Relaxed structures: Ba0.5Sr0.5HfO3/Ba0.5Pb0.5HfO3 on SrSnO3(001)

Each layer is strained to the substrate's lattice, and an alloy is one ordered cell. In a superlattice, the layers' middles were held while the interfaces relaxed.

Bulk Ba0.5Pb0.5HfO3, strained in its (001) plane, started from a⁻a⁻c⁺ tilts (Ba0.5Pb0.5HfO3), relaxed in r2SCAN:
{"group": "Cmcm", "cell": {"a": 8.094, "b": 8.094, "c": 8.464}, "sites": [["Ba", "4c", 0, 0.0091, 0.75], ["Hf", "8d", 0.25, 0.25, 0], ["O", "8e", 0.2143, 0, 0], ["O", "8f", 0, 0.2851, 0.524], ["O", "8g", 0.2224, 0.2585, 0.25], ["Pb", "4c", 0, 0.4807, 0.25]]}

A superlattice of the two layers (12 Ba, 24 Hf, 72 O, 6 Pb and 6 Sr atoms), relaxed in r2SCAN:
120
Lattice="5.723 0 0 0 5.723 0 0 -0.0722 50.6438" pbc="T T T"
Hf 0.01 0.008 -0.005
O 4.061 1.191 0.033
Ba 2.879 0.009 2.118
O 2.722 2.894 2.115
Pb 0.12 2.968 2.1
O 0.054 5.585 2.115
O 1.666 1.179 4.245
O 4.529 1.654 4.151
Hf 2.864 2.849 4.232
O 4.049 4.519 4.214
Hf 5.721 5.71 4.235
O 1.183 4.031 4.316
O 5.664 0.057 6.348
O 3.002 2.819 6.349
Pb 5.627 2.768 6.348
Ba 2.845 5.696 6.347
O 1.186 1.651 8.409
O 1.67 4.504 8.427
O 4.053 1.167 8.504
Hf 2.861 2.835 8.466
O 4.537 4.02 8.522
Hf 0 5.697 8.466
Pb 0.102 2.829 10.582
O 2.715 2.829 10.582
O 0.062 5.69 10.582
Ba 2.875 5.69 10.582
O 4.537 1.638 12.642
O 1.67 1.154 12.737
Hf 2.861 2.822 12.699
O 4.053 4.491 12.66
Hf 0 5.684 12.699
O 1.186 4.006 12.755
O 3.008 2.816 14.815
Pb 5.621 2.816 14.815
Ba 2.848 5.677 14.815
O 5.661 5.677 14.815
O 1.206 1.607 16.895
Hf 2.864 2.813 16.933
O 1.673 4.473 16.881
Hf 0.003 5.677 16.925
O 4.063 1.14 16.98
O 4.553 3.982 16.958
O 2.742 2.848 19.046
Pb 0.08 2.919 19.046
O 0.053 5.538 19.046
Ba 2.875 5.681 19.048
O 4.534 1.613 21.073
O 1.671 1.129 21.168
Hf 2.856 2.8 21.16
O 4.055 4.468 21.157
Hf 5.722 5.664 21.161
O 1.189 3.992 21.251
O 5.67 0.062 23.277
Pb 5.601 2.689 23.293
O 2.997 2.752 23.277
Ba 2.842 5.64 23.273
O 4.054 1.128 25.436
O 1.167 1.615 25.434
Hf 2.845 2.786 25.397
O 4.542 3.963 25.435
O 1.66 4.457 25.358
Hf 5.712 5.643 25.395
O 2.838 2.804 27.496
Sr 5.71 2.782 27.505
O 0.009 5.634 27.496
Ba 2.853 5.649 27.496
O 1.655 1.125 29.601
O 4.553 1.624 29.586
Hf 2.852 2.788 29.6
O 1.15 3.943 29.615
O 4.054 4.449 29.6
Hf 5.717 5.647 29.599
O 2.866 2.785 31.703
Sr 5.716 2.783 31.703
Ba 2.858 5.65 31.702
O 5.717 5.658 31.703
O 4.059 1.125 33.805
O 1.158 1.631 33.805
Hf 2.861 2.789 33.805
O 4.565 3.948 33.805
O 1.664 4.454 33.805
Hf 0 5.651 33.805
Sr 0 2.789 35.91
O 2.862 2.789 35.91
O 0 5.651 35.91
Ba 2.862 5.651 35.91
O 1.664 1.125 38.015
O 4.565 1.631 38.015
Hf 2.861 2.789 38.015
O 1.158 3.948 38.015
O 4.059 4.454 38.015
Hf 0 5.651 38.015
Sr 0 2.789 40.12
O 2.861 2.789 40.12
O 0 5.651 40.12
Ba 2.861 5.651 40.12
O 4.061 1.126 42.228
O 1.16 1.632 42.223
Hf 2.863 2.79 42.224
O 4.567 3.948 42.224
O 1.667 4.455 42.22
Hf 0.003 5.651 42.224
Sr 0.009 2.796 44.328
O 2.854 2.795 44.328
O 0.01 5.641 44.328
Ba 2.867 5.653 44.328
O 1.67 1.129 46.432
O 4.573 1.634 46.413
Hf 2.87 2.79 46.432
O 1.169 3.953 46.45
O 4.067 4.454 46.429
Hf 0.006 5.654 46.433
O 5.711 -0.057 48.537
Sr 0.011 2.796 48.528
O 2.888 2.774 48.537
Ba 2.869 5.651 48.537
O 1.18 1.613 50.595
Hf 2.877 2.79 50.637
O 4.553 3.963 50.603
O 1.666 4.448 50.598
